Relaxed structures from a DFT study of Sn on Mo's site in free-standing monolayer 2H-MoTe2

They can include metastable forms and reference structures, such as a clean host or a free molecule. Learned potentials proposed many of the starting structures, and made any amorphous part.

A slab (Mo35SnTe72, charge +2, net moment 2 μB), relaxed in r2SCAN+rVV10:
108
Lattice="21.2375 0 0 -10.6187 18.3922 0 0 0 20" pbc="T T F"
Te -1.789 5.212 8.131
Te 5.214 17.339 8.128
Te 7.095 2.047 8.209
Te 14.159 2.043 8.205
Te 17.722 2.032 8.214
Te 3.547 2.051 8.213
Te 10.621 2.053 8.186
Te -0.004 2.298 8.216
Te 5.316 5.122 8.204
Te 8.852 5.113 8.2
Te 12.389 5.111 8.209
Te 15.931 5.111 8.209
Te 1.797 5.205 8.152
Te -3.548 8.191 8.206
Te 0.004 8.196 8.219
Te 3.554 8.196 8.194
Te 7.087 8.172 8.193
Te 10.619 8.174 8.202
Te 14.154 8.172 8.186
Te -5.296 11.223 8.196
Te -1.762 11.246 8.189
Te 1.766 11.245 8.194
Te 5.3 11.22 8.193
Te 8.844 11.232 8.206
Te 12.396 11.229 8.209
Te -7.016 14.242 8.155
Te 7.011 14.237 8.152
Te -3.522 14.298 8.222
Te 0.001 14.3 8.188
Te 3.526 14.294 8.22
Te 10.619 14.299 8.214
Te 8.627 17.248 8.217
Te -8.657 17.261 8.209
Te -5.222 17.352 8.155
Te -1.746 17.372 8.195
Te 1.755 17.375 8.207
Sn -0.001 0.002 10.005
Mo 10.617 0.026 9.999
Mo 5.323 3.078 10
Mo 8.869 3.069 9.999
Mo 12.387 3.05 9.999
Mo 15.936 3.056 10
Mo -1.863 3.292 10.001
Mo 1.867 3.259 10.002
Mo -3.516 6.136 9.999
Mo -0.01 6.121 10
Mo 7.082 6.141 9.999
Mo 10.616 6.134 9.999
Mo 14.17 6.145 9.999
Mo 3.537 6.165 10
Mo -1.776 9.22 9.999
Mo 1.789 9.212 9.999
Mo 5.324 9.19 9.999
Mo 8.843 9.192 10
Mo 12.4 9.182 10
Mo 15.909 9.188 9.999
Mo -3.527 12.239 9.999
Mo 3.538 12.24 9.999
Mo 10.618 12.248 10.001
Mo -7.049 12.253 10.001
Mo -0.001 12.266 9.999
Mo 7.049 12.251 10
Mo 8.73 15.147 10.002
Mo -8.737 15.166 10.002
Mo -5.316 15.333 10.001
Mo -1.741 15.333 9.999
Mo 1.749 15.324 9.999
Mo 5.316 15.346 10
Mo -6.883 18.381 10.002
Mo -3.514 18.374 10
Mo 3.554 18.377 9.999
Mo 6.834 18.362 10.001
Te 7.096 2.047 11.791
Te 14.158 2.043 11.794
Te 17.722 2.032 11.787
Te 3.548 2.052 11.79
Te 10.621 2.053 11.811
Te -0.004 2.301 11.789
Te 5.317 5.122 11.795
Te 8.852 5.113 11.798
Te 12.389 5.111 11.789
Te 15.931 5.111 11.79
Te 1.797 5.207 11.849
Te -3.548 8.191 11.793
Te 0.004 8.197 11.779
Te 3.554 8.197 11.805
Te 7.087 8.172 11.806
Te 10.619 8.173 11.797
Te 14.155 8.171 11.812
Te -5.295 11.222 11.803
Te -1.762 11.246 11.809
Te 1.766 11.245 11.803
Te 5.299 11.219 11.806
Te 8.843 11.231 11.795
Te 12.396 11.228 11.792
Te -7.014 14.241 11.848
Te -3.521 14.298 11.778
Te 0.002 14.3 11.809
Te 3.524 14.293 11.779
Te 10.618 14.299 11.79
Te 8.625 17.247 11.789
Te -8.655 17.26 11.797
Te -5.22 17.351 11.847
Te -1.745 17.372 11.803
Te 1.755 17.375 11.79
Te -1.789 5.213 11.87
Te 7.009 14.236 11.85
Te 5.212 17.339 11.872

A slab (Mo35SnTe72, charge +2, net moment 4 μB), relaxed in r2SCAN+rVV10:
108
Lattice="21.2375 0 0 -10.6187 18.3922 0 0 0 20" pbc="T T F"
Te -1.789 5.201 8.15
Te 1.795 5.202 8.143
Te -5.214 17.347 8.143
Te 3.544 2.045 8.222
Te 7.091 2.042 8.202
Te 14.152 2.042 8.197
Te 17.699 2.043 8.218
Te 10.623 2.05 8.201
Te 0.002 2.282 8.204
Te 5.314 5.12 8.208
Te 8.857 5.114 8.205
Te 12.39 5.11 8.201
Te 15.926 5.119 8.215
Te -3.547 8.196 8.192
Te 0 8.194 8.222
Te 3.552 8.196 8.197
Te 7.086 8.175 8.199
Te 10.621 8.178 8.199
Te 14.159 8.175 8.195
Te -5.294 11.223 8.191
Te -1.761 11.245 8.195
Te 1.767 11.244 8.195
Te 5.297 11.227 8.194
Te 8.846 11.235 8.201
Te 12.395 11.233 8.213
Te -7.008 14.241 8.154
Te 7.013 14.238 8.156
Te -3.522 14.293 8.218
Te 0.003 14.301 8.195
Te 3.525 14.295 8.212
Te 10.62 14.307 8.217
Te -8.641 17.253 8.201
Te 5.218 17.347 8.153
Te 8.645 17.253 8.198
Te -1.746 17.369 8.199
Te 1.752 17.366 8.196
Sn 0.001 -0.001 9.997
Mo 10.626 0.007 10.001
Mo 5.332 3.074 10
Mo 8.852 3.066 10.001
Mo 12.394 3.065 10.001
Mo 15.912 3.063 10.001
Mo -1.852 3.256 10
Mo 1.853 3.264 9.999
Mo 0.009 6.124 10
Mo 7.086 6.138 10.001
Mo 10.628 6.14 10.002
Mo 14.148 6.146 10.001
Mo -3.523 6.17 10.001
Mo 3.527 6.16 10
Mo -5.311 9.197 10.001
Mo -1.789 9.214 10.001
Mo 1.786 9.213 10.001
Mo 5.319 9.201 10.001
Mo 8.85 9.195 10.001
Mo 12.396 9.181 10.001
Mo -7.038 12.249 10.001
Mo -3.533 12.237 10.001
Mo 3.533 12.248 10.001
Mo 7.052 12.24 10.001
Mo 0.004 12.265 10.001
Mo 10.613 12.253 10.001
Mo -8.727 15.165 10
Mo 8.729 15.169 9.999
Mo -5.304 15.337 10
Mo -1.75 15.328 10.001
Mo 1.757 15.324 10.001
Mo 5.303 15.327 10.001
Mo -6.866 18.361 9.999
Mo -3.519 18.373 10
Mo 3.512 18.382 10.001
Mo 6.879 18.364 9.999
Te 3.543 2.044 11.776
Te 7.09 2.041 11.799
Te 14.153 2.042 11.804
Te 17.699 2.042 11.781
Te 10.622 2.05 11.801
Te 0.003 2.281 11.795
Te 5.313 5.119 11.793
Te 8.857 5.113 11.797
Te 12.39 5.11 11.801
Te 15.926 5.118 11.787
Te -3.547 8.196 11.81
Te 0 8.194 11.78
Te 3.551 8.195 11.805
Te 7.086 8.175 11.803
Te 10.621 8.178 11.804
Te 14.159 8.175 11.808
Te -5.294 11.223 11.811
Te -1.761 11.245 11.807
Te 1.767 11.244 11.807
Te 5.297 11.227 11.809
Te 8.846 11.235 11.801
Te 12.395 11.233 11.789
Te -7.009 14.242 11.846
Te 7.014 14.239 11.845
Te -3.523 14.294 11.783
Te 0.002 14.301 11.807
Te 3.525 14.295 11.79
Te 10.62 14.308 11.783
Te -8.641 17.255 11.797
Te 5.219 17.348 11.848
Te 8.648 17.255 11.799
Te -1.747 17.369 11.803
Te 1.753 17.366 11.806
Te -1.789 5.2 11.851
Te 1.795 5.2 11.857
Te -5.216 17.347 11.856

A slab (Mo35SnTe72, charge +2), relaxed in r2SCAN+rVV10:
108
Lattice="21.2375 0 0 -10.6187 18.3922 0 0 0 20" pbc="T T F"
Te -1.789 5.21 8.138
Te 1.792 5.21 8.139
Te -7.002 14.238 8.138
Te 7.004 14.238 8.139
Te -5.212 17.34 8.138
Te 5.213 17.339 8.138
Te 3.536 2.042 8.215
Te 7.089 2.041 8.21
Te 14.152 2.041 8.209
Te 17.705 2.041 8.216
Te 10.62 2.052 8.187
Te 0.001 2.291 8.22
Te 5.311 5.119 8.21
Te 8.851 5.111 8.204
Te 12.389 5.111 8.206
Te 15.929 5.119 8.21
Te -3.549 8.196 8.2
Te 0.001 8.197 8.223
Te 3.551 8.196 8.199
Te 7.087 8.172 8.187
Te 10.62 8.175 8.205
Te 14.153 8.172 8.187
Te -5.296 11.222 8.2
Te -1.761 11.245 8.189
Te 1.763 11.245 8.19
Te 5.298 11.221 8.199
Te 8.843 11.235 8.21
Te 12.397 11.235 8.21
Te -3.52 14.295 8.224
Te 0.001 14.297 8.189
Te 3.522 14.295 8.223
Te 10.619 14.312 8.216
Te -8.634 17.248 8.22
Te 8.636 17.249 8.221
Te -1.746 17.371 8.199
Te 1.748 17.371 8.2
Sn 0.003 0 9.999
Mo 10.619 0.025 10
Mo 5.312 3.068 9.999
Mo 8.863 3.06 9.999
Mo 12.379 3.058 10
Mo 15.927 3.067 10
Mo -1.861 3.281 10
Mo 1.863 3.279 9.999
Mo 0.001 6.116 10
Mo 7.08 6.145 9.999
Mo 10.619 6.132 10
Mo 14.161 6.146 10
Mo -3.52 6.154 10
Mo 3.523 6.156 9.999
Mo -1.785 9.222 10
Mo 1.788 9.221 10
Mo 5.33 9.186 10
Mo 8.838 9.191 10
Mo 12.403 9.19 10
Mo 15.909 9.186 10
Mo -3.526 12.236 10
Mo 3.528 12.236 10
Mo -7.049 12.267 10
Mo 0 12.263 10
Mo 7.051 12.266 10
Mo 10.619 12.26 10
Mo -8.71 15.141 9.999
Mo 8.711 15.141 10
Mo -5.322 15.336 9.999
Mo -1.739 15.331 10
Mo 1.742 15.33 10
Mo 5.323 15.336 10
Mo -6.847 18.367 10
Mo -3.527 18.366 9.999
Mo 3.531 18.367 10
Mo 6.848 18.366 10
Te 3.536 2.042 11.784
Te 7.089 2.041 11.788
Te 14.151 2.041 11.79
Te 17.705 2.041 11.784
Te 10.62 2.053 11.812
Te 0.001 2.291 11.778
Te 5.312 5.119 11.789
Te 8.851 5.111 11.794
Te 12.389 5.111 11.794
Te 15.929 5.119 11.789
Te -3.549 8.195 11.799
Te 0.001 8.197 11.776
Te 3.551 8.195 11.8
Te 7.087 8.171 11.811
Te 10.62 8.174 11.794
Te 14.153 8.172 11.813
Te -5.296 11.222 11.8
Te -1.761 11.245 11.811
Te 1.763 11.245 11.81
Te 5.298 11.221 11.8
Te 8.843 11.235 11.79
Te 12.397 11.235 11.789
Te -3.52 14.296 11.776
Te 0.001 14.297 11.81
Te 3.522 14.295 11.777
Te 10.62 14.312 11.783
Te -8.634 17.248 11.779
Te 8.637 17.249 11.779
Te -1.746 17.371 11.8
Te 1.748 17.371 11.799
Te -1.789 5.21 11.861
Te 1.792 5.21 11.86
Te -7.002 14.239 11.86
Te 7.003 14.238 11.861
Te -5.212 17.34 11.86
Te 5.213 17.339 11.862

A slab (Mo35SnTe72, net moment 2 μB), relaxed in r2SCAN+rVV10:
108
Lattice="21.2375 0 0 -10.6187 18.3922 0 0 0 20" pbc="T T F"
Te -1.783 5.195 8.145
Te -7.009 14.248 8.144
Te 7.102 2.042 8.216
Te 10.626 2.047 8.202
Te 14.156 2.037 8.207
Te 17.717 2.031 8.235
Te 3.571 2.06 8.208
Te 0.022 2.261 8.211
Te 5.32 5.128 8.216
Te 8.859 5.114 8.201
Te 12.395 5.11 8.209
Te 15.933 5.111 8.211
Te 1.805 5.194 8.176
Te -3.544 8.19 8.203
Te 0.005 8.191 8.222
Te 3.548 8.204 8.187
Te 7.086 8.177 8.202
Te 10.623 8.178 8.209
Te 14.158 8.173 8.195
Te -5.297 11.226 8.203
Te -1.766 11.241 8.192
Te 1.759 11.242 8.196
Te 5.29 11.22 8.198
Te 8.843 11.24 8.207
Te 12.394 11.241 8.211
Te 6.992 14.228 8.15
Te -3.521 14.299 8.221
Te -0.002 14.294 8.196
Te 3.512 14.288 8.215
Te 10.618 14.327 8.238
Te 8.627 17.24 8.21
Te -8.65 17.278 8.211
Te 5.203 17.333 8.152
Te -5.219 17.357 8.176
Te -1.739 17.362 8.187
Te 1.745 17.362 8.198
Sn 0.004 0.001 10.003
Mo 3.725 0.016 10
Mo 10.617 0 9.999
Mo 5.328 3.076 10
Mo 8.871 3.074 9.999
Mo 12.393 3.06 10
Mo 15.921 3.065 10
Mo 1.877 3.217 10
Mo -1.821 3.26 10.001
Mo -0.007 6.129 10
Mo 7.099 6.144 9.999
Mo 10.623 6.133 9.999
Mo 14.165 6.142 10
Mo -3.523 6.152 10
Mo 3.543 6.198 10
Mo -1.777 9.217 9.999
Mo 1.79 9.214 9.999
Mo 5.309 9.193 9.999
Mo 8.847 9.201 10
Mo 12.403 9.195 10
Mo 15.92 9.189 9.999
Mo -3.524 12.243 9.999
Mo 3.524 12.242 9.999
Mo 7.04 12.244 10
Mo -7.051 12.264 10
Mo -0.006 12.257 9.999
Mo 10.616 12.253 10
Mo -8.7 15.184 10
Mo 8.688 15.163 10.001
Mo -5.313 15.319 10
Mo -1.743 15.333 9.999
Mo 1.746 15.322 9.999
Mo 5.292 15.315 10
Mo 6.86 18.338 10.001
Mo -3.48 18.361 9.999
Mo 3.507 18.367 10
Te 7.102 2.042 11.783
Te 10.626 2.047 11.797
Te 14.156 2.037 11.793
Te 17.716 2.032 11.766
Te 3.571 2.061 11.792
Te 0.022 2.262 11.791
Te 5.32 5.129 11.783
Te 8.859 5.114 11.797
Te 12.394 5.11 11.79
Te 15.933 5.112 11.789
Te 1.805 5.195 11.824
Te -3.544 8.19 11.796
Te 0.005 8.192 11.777
Te 3.548 8.204 11.812
Te 7.086 8.177 11.797
Te 10.623 8.178 11.79
Te 14.158 8.173 11.804
Te -5.297 11.226 11.796
Te -1.766 11.241 11.807
Te 1.759 11.242 11.803
Te 5.289 11.219 11.802
Te 8.842 11.24 11.793
Te 12.394 11.241 11.789
Te -3.521 14.299 11.778
Te -0.002 14.294 11.803
Te 3.511 14.288 11.785
Te 10.619 14.327 11.763
Te 8.626 17.239 11.793
Te -8.648 17.278 11.791
Te 5.202 17.333 11.849
Te -5.218 17.356 11.824
Te -1.739 17.362 11.811
Te 1.744 17.362 11.801
Te -1.783 5.196 11.855
Te -7.008 14.247 11.856
Te 6.992 14.227 11.85

A slab (Mo35SnTe72, net moment 4 μB), relaxed in r2SCAN+rVV10:
108
Lattice="21.2375 0 0 -10.6187 18.3922 0 0 0 20" pbc="T T F"
Te -1.786 5.224 8.138
Te 1.789 5.226 8.136
Te -6.986 14.231 8.137
Te 6.988 14.231 8.139
Te -5.198 17.326 8.136
Te 5.202 17.327 8.139
Te 7.082 2.038 8.206
Te 10.619 2.048 8.195
Te 14.157 2.038 8.207
Te 0.002 2.283 8.205
Te 5.307 5.112 8.206
Te 8.847 5.107 8.207
Te 12.391 5.107 8.207
Te 15.932 5.113 8.207
Te -3.547 8.196 8.199
Te 0.001 8.209 8.213
Te 3.55 8.196 8.2
Te 7.084 8.171 8.196
Te 10.619 8.176 8.207
Te 14.155 8.171 8.195
Te -5.294 11.221 8.199
Te -1.761 11.244 8.192
Te 1.764 11.244 8.193
Te 5.296 11.221 8.2
Te 8.844 11.24 8.208
Te 12.395 11.24 8.207
Te -3.508 14.287 8.213
Te 0.002 14.296 8.192
Te 3.512 14.288 8.215
Te 8.642 17.249 8.207
Te -8.64 17.25 8.205
Te -1.745 17.366 8.199
Te 1.748 17.366 8.2
Te 3.511 2.026 8.258
Te 17.727 2.027 8.258
Te 10.62 14.337 8.259
Sn 0.001 0 10.006
Mo 10.62 0.01 9.997
Mo 5.326 3.074 9.999
Mo 8.855 3.057 9.997
Mo 12.383 3.057 9.998
Mo 15.912 3.075 9.999
Mo -1.808 3.308 10.001
Mo 1.811 3.312 10.001
Mo 7.076 6.139 9.998
Mo 10.619 6.13 9.997
Mo 14.163 6.139 9.997
Mo -3.528 6.163 9.998
Mo 0.001 6.158 9.999
Mo 3.53 6.163 9.999
Mo -1.779 9.22 9.998
Mo 1.781 9.22 9.998
Mo 5.32 9.191 9.998
Mo 8.84 9.194 9.998
Mo 12.399 9.195 9.998
Mo 15.92 9.19 9.997
Mo -3.522 12.24 9.997
Mo 3.525 12.24 9.999
Mo 10.62 12.241 10
Mo -7.044 12.254 9.998
Mo 0.001 12.261 9.998
Mo 7.046 12.253 10
Mo -8.656 15.17 10.001
Mo 8.658 15.168 10.003
Mo -5.285 15.312 9.999
Mo -1.742 15.323 9.997
Mo 1.745 15.323 9.998
Mo 5.288 15.313 10.001
Mo -6.845 18.303 10.001
Mo 6.85 18.305 10.002
Mo -3.515 18.365 9.998
Mo 3.517 18.366 9.999
Te 3.512 2.027 11.742
Te 17.725 2.029 11.745
Te 10.621 14.335 11.744
Te 7.083 2.038 11.789
Te 10.619 2.048 11.799
Te 14.155 2.039 11.791
Te 0.003 2.286 11.8
Te 5.308 5.113 11.79
Te 8.848 5.107 11.788
Te 12.391 5.108 11.788
Te 15.931 5.115 11.79
Te -3.548 8.197 11.796
Te 0.001 8.21 11.783
Te 3.55 8.197 11.797
Te 7.084 8.171 11.8
Te 10.62 8.175 11.788
Te 14.155 8.171 11.799
Te -5.293 11.22 11.796
Te -1.761 11.244 11.803
Te 1.763 11.243 11.804
Te 5.295 11.219 11.798
Te 8.844 11.238 11.791
Te 12.396 11.238 11.79
Te -3.507 14.286 11.782
Te 0.001 14.295 11.804
Te 3.509 14.287 11.784
Te -8.637 17.249 11.799
Te 8.64 17.248 11.801
Te -1.744 17.366 11.796
Te 1.746 17.367 11.797
Te -1.787 5.227 11.861
Te 1.789 5.228 11.863
Te -6.984 14.23 11.862
Te 6.987 14.229 11.864
Te -5.196 17.326 11.862
Te 5.199 17.327 11.863

A slab (Mo35SnTe72, charge +1, net moment 3 μB), relaxed in r2SCAN+rVV10:
108
Lattice="21.2375 0 0 -10.6187 18.3922 0 0 0 20" pbc="T T F"
Te 3.543 2.046 8.22
Te 7.092 2.044 8.209
Te 14.149 2.044 8.209
Te 17.698 2.046 8.219
Te 10.62 2.05 8.197
Te 0.001 2.282 8.202
Te 5.316 5.121 8.208
Te 8.852 5.112 8.207
Te 12.388 5.111 8.208
Te 15.925 5.121 8.208
Te -1.793 5.204 8.152
Te 1.796 5.205 8.151
Te -3.548 8.197 8.201
Te 0.001 8.196 8.222
Te 3.551 8.197 8.201
Te 7.085 8.173 8.198
Te 10.62 8.174 8.208
Te 14.155 8.173 8.198
Te -5.295 11.223 8.201
Te -1.762 11.245 8.198
Te 1.765 11.245 8.198
Te 5.298 11.223 8.2
Te 8.844 11.232 8.209
Te 12.397 11.232 8.209
Te -7.008 14.238 8.152
Te 7.012 14.239 8.152
Te -3.52 14.296 8.222
Te 0.002 14.299 8.198
Te 3.524 14.296 8.223
Te 10.62 14.304 8.219
Te -8.641 17.253 8.201
Te -5.213 17.346 8.151
Te 5.217 17.346 8.152
Te 8.643 17.253 8.201
Te -1.745 17.37 8.2
Te 1.749 17.37 8.201
Sn 0.001 0 9.992
Mo 10.62 0.014 10.003
Mo 5.324 3.076 10
Mo 8.86 3.063 10.002
Mo 12.381 3.063 10.002
Mo 15.916 3.075 10
Mo -1.848 3.257 9.998
Mo 1.851 3.258 9.998
Mo 0.002 6.128 10.001
Mo 7.082 6.142 10.002
Mo 10.62 6.133 10.002
Mo 14.159 6.142 10.002
Mo -3.532 6.163 10.001
Mo 3.536 6.163 10.001
Mo -1.781 9.215 10.003
Mo 1.784 9.215 10.003
Mo 5.322 9.192 10.003
Mo 8.843 9.191 10.002
Mo 12.398 9.191 10.002
Mo 15.919 9.192 10.003
Mo -3.529 12.243 10.003
Mo 3.533 12.243 10.003
Mo 10.621 12.248 10.001
Mo -7.048 12.253 10.001
Mo 0.002 12.263 10.004
Mo 7.051 12.253 10.002
Mo -8.723 15.164 9.998
Mo 8.726 15.164 9.999
Mo -5.311 15.33 10.001
Mo -1.746 15.331 10.003
Mo 1.749 15.331 10.003
Mo 5.315 15.331 10.001
Mo -6.872 18.367 9.998
Mo -3.514 18.373 10.001
Mo 3.518 18.373 10.002
Mo 6.875 18.368 9.998
Te 3.541 2.045 11.777
Te 7.091 2.045 11.793
Te 14.15 2.045 11.794
Te 17.699 2.045 11.778
Te 10.62 2.051 11.807
Te 0.002 2.278 11.79
Te 5.315 5.12 11.794
Te 8.852 5.111 11.796
Te 12.389 5.111 11.796
Te 15.925 5.12 11.794
Te -1.792 5.201 11.848
Te 1.796 5.201 11.848
Te -3.548 8.195 11.804
Te 0.001 8.194 11.782
Te 3.551 8.195 11.804
Te 7.086 8.173 11.807
Te 10.62 8.174 11.797
Te 14.155 8.173 11.807
Te -5.296 11.223 11.804
Te -1.762 11.244 11.809
Te 1.766 11.244 11.809
Te 5.299 11.223 11.805
Te 8.845 11.233 11.794
Te 12.396 11.233 11.794
Te -7.011 14.241 11.848
Te 7.014 14.24 11.848
Te -3.522 14.297 11.782
Te 0.002 14.3 11.809
Te 3.525 14.297 11.782
Te 10.621 14.306 11.778
Te -8.645 17.255 11.79
Te -5.216 17.347 11.849
Te 5.22 17.347 11.849
Te 8.648 17.255 11.791
Te -1.746 17.371 11.804
Te 1.75 17.371 11.804

A slab (Mo35SnTe72, charge +1, net moment 1 μB), relaxed in r2SCAN+rVV10:
108
Lattice="21.2375 0 0 -10.6187 18.3922 0 0 0 20" pbc="T T F"
Te -1.79 5.203 8.15
Te -7.008 14.24 8.15
Te 3.544 2.046 8.219
Te 7.093 2.043 8.21
Te 10.621 2.05 8.197
Te 14.149 2.042 8.208
Te 17.698 2.046 8.219
Te 0.005 2.282 8.206
Te 5.317 5.122 8.209
Te 8.854 5.112 8.206
Te 12.389 5.111 8.207
Te 15.926 5.12 8.209
Te 1.797 5.207 8.15
Te -3.548 8.195 8.2
Te 0.001 8.195 8.223
Te 3.551 8.198 8.198
Te 7.086 8.173 8.197
Te 10.621 8.174 8.207
Te 14.155 8.172 8.196
Te -5.295 11.222 8.2
Te -1.763 11.244 8.196
Te 1.764 11.244 8.197
Te 5.296 11.222 8.199
Te 8.843 11.232 8.209
Te 12.397 11.232 8.209
Te 7.012 14.238 8.154
Te -3.521 14.296 8.224
Te 0.001 14.298 8.197
Te 3.522 14.295 8.221
Te 10.621 14.303 8.219
Te -8.64 17.255 8.205
Te -5.211 17.345 8.15
Te 5.217 17.345 8.154
Te 8.647 17.254 8.206
Te -1.744 17.368 8.198
Te 1.747 17.368 8.199
Sn 0.002 0.001 9.996
Mo 10.62 0.013 10.002
Mo 5.322 3.075 10
Mo 8.862 3.064 10.001
Mo 12.382 3.063 10.001
Mo 15.917 3.072 10
Mo -1.851 3.259 9.999
Mo 1.857 3.263 9.998
Mo 0.003 6.124 10
Mo 7.084 6.142 10.001
Mo 10.621 6.132 10.002
Mo 14.159 6.142 10.001
Mo -3.529 6.161 10.001
Mo 3.535 6.166 10.001
Mo -1.782 9.216 10.002
Mo 1.785 9.215 10.002
Mo 5.321 9.191 10.002
Mo 8.844 9.191 10.001
Mo 12.399 9.191 10.001
Mo 15.918 9.19 10.002
Mo -3.529 12.241 10.002
Mo 3.531 12.242 10.002
Mo 7.048 12.25 10.001
Mo 10.621 12.249 10
Mo -7.048 12.255 10.001
Mo 0 12.262 10.003
Mo -8.722 15.16 9.998
Mo 8.728 15.165 9.999
Mo -5.314 15.332 10
Mo -1.745 15.331 10.002
Mo 1.749 15.329 10.002
Mo 5.312 15.329 10
Mo -6.865 18.369 9.999
Mo -3.511 18.37 10.001
Mo 3.514 18.372 10.001
Mo 6.878 18.367 9.999
Te 3.543 2.046 11.779
Te 7.092 2.044 11.791
Te 14.149 2.043 11.793
Te 17.7 2.046 11.779
Te 10.621 2.05 11.806
Te 0.005 2.28 11.789
Te 5.316 5.121 11.792
Te 8.854 5.112 11.796
Te 12.389 5.111 11.796
Te 15.926 5.119 11.792
Te 1.796 5.204 11.85
Te -3.548 8.194 11.803
Te 0.001 8.193 11.78
Te 3.551 8.197 11.805
Te 7.086 8.173 11.806
Te 10.621 8.174 11.796
Te 14.155 8.172 11.807
Te -5.296 11.223 11.803
Te -1.763 11.243 11.809
Te 1.765 11.244 11.808
Te 5.297 11.222 11.804
Te 8.844 11.232 11.793
Te 12.396 11.233 11.793
Te -7.01 14.242 11.85
Te 7.013 14.239 11.846
Te -3.522 14.297 11.78
Te 0.001 14.298 11.808
Te 3.524 14.296 11.782
Te 10.621 14.305 11.779
Te -8.642 17.257 11.789
Te -5.214 17.346 11.85
Te 5.219 17.346 11.847
Te 8.65 17.256 11.79
Te -1.745 17.369 11.805
Te 1.748 17.368 11.804
Te -1.79 5.201 11.85

A slab (Mo35SnTe72, charge +1, net moment 3 μB), relaxed in r2SCAN+rVV10:
108
Lattice="21.2375 0 0 -10.6187 18.3922 0 0 0 20" pbc="T T F"
Te 0.099 2.408 8.036
Te 8.584 17.106 8.037
Te 10.615 2.046 8.238
Te 14.135 2.047 8.218
Te 17.67 2.062 8.161
Te 5.328 5.117 8.249
Te 12.385 5.113 8.233
Te 15.915 5.13 8.218
Te -1.793 5.197 8.183
Te 1.821 5.251 8.165
Te -3.551 8.205 8.227
Te -0.006 8.216 8.239
Te 3.554 8.206 8.238
Te 7.089 8.171 8.238
Te 14.156 8.18 8.238
Te 1.757 11.249 8.235
Te 5.291 11.215 8.238
Te 8.853 11.223 8.25
Te -1.775 11.256 8.242
Te 6.984 14.193 8.165
Te -7.029 14.291 8.228
Te -0.015 14.305 8.242
Te 3.503 14.292 8.239
Te -5.27 17.337 8.227
Te 1.739 17.368 8.227
Te 5.223 17.35 8.183
Te 3.564 2.024 8.283
Te 7.09 2.029 8.266
Te 8.855 5.106 8.252
Te 10.626 8.174 8.251
Te -5.308 11.241 8.258
Te 12.408 11.241 8.266
Te -3.544 14.31 8.294
Te 10.65 14.297 8.282
Te -1.768 17.372 8.258
Te -8.873 17.387 8.609
Sn 20.59 0.376 9.818
Mo 10.623 0.01 10.043
Mo 17.591 0.002 9.952
Mo 8.861 3.058 10.048
Mo 12.384 3.07 10.029
Mo 15.926 3.069 9.993
Mo -1.822 3.16 9.952
Mo 1.857 3.281 9.998
Mo 0.017 6.148 10.009
Mo 7.087 6.143 10.044
Mo 10.628 6.128 10.041
Mo 14.154 6.135 10.029
Mo -3.547 6.162 10.015
Mo 3.548 6.169 10.036
Mo -1.784 9.214 10.035
Mo 1.774 9.216 10.036
Mo 5.322 9.191 10.042
Mo 8.844 9.186 10.044
Mo 12.402 9.192 10.048
Mo 15.923 9.191 10.043
Mo 7.051 12.238 10.036
Mo -0.003 12.266 10.044
Mo 3.526 12.25 10.035
Mo 8.709 15.146 9.998
Mo 1.749 15.333 10.035
Mo 5.305 15.307 10.009
Mo 3.511 18.386 10.015
Mo 5.332 3.082 10.053
Mo -3.536 12.245 10.058
Mo 10.618 12.238 10.052
Mo -7.053 12.28 10.067
Mo -8.718 15.148 10.119
Mo -5.332 15.342 10.091
Mo -1.752 15.335 10.058
Mo -6.856 18.371 10.119
Mo -3.54 18.363 10.067
Te 7.094 2.046 11.845
Te 14.169 2.048 11.805
Te 17.709 2.04 11.764
Te 3.537 2.088 11.828
Te 10.634 2.051 11.843
Te 0.09 2.245 11.794
Te -1.78 5.13 11.801
Te 5.321 5.13 11.839
Te 8.858 5.111 11.837
Te 12.397 5.106 11.832
Te 15.932 5.101 11.806
Te -3.541 8.175 11.835
Te -0.007 8.188 11.814
Te 3.546 8.2 11.839
Te 7.085 8.173 11.849
Te 10.624 8.168 11.838
Te 14.162 8.16 11.843
Te -1.762 11.237 11.85
Te 1.764 11.245 11.842
Te 5.292 11.224 11.839
Te 8.838 11.222 11.839
Te 12.396 11.229 11.845
Te -3.517 14.294 11.845
Te 0.008 14.302 11.85
Te 3.526 14.308 11.813
Te 10.581 14.289 11.829
Te 8.721 17.195 11.794
Te -8.648 17.257 11.849
Te 1.77 17.374 11.835
Te 5.288 17.372 11.801
Te 1.792 5.217 11.864
Te -5.297 11.215 11.854
Te 6.999 14.235 11.864
Te -1.74 17.375 11.854
Te -7.001 14.24 11.963
Te -5.212 17.338 11.964
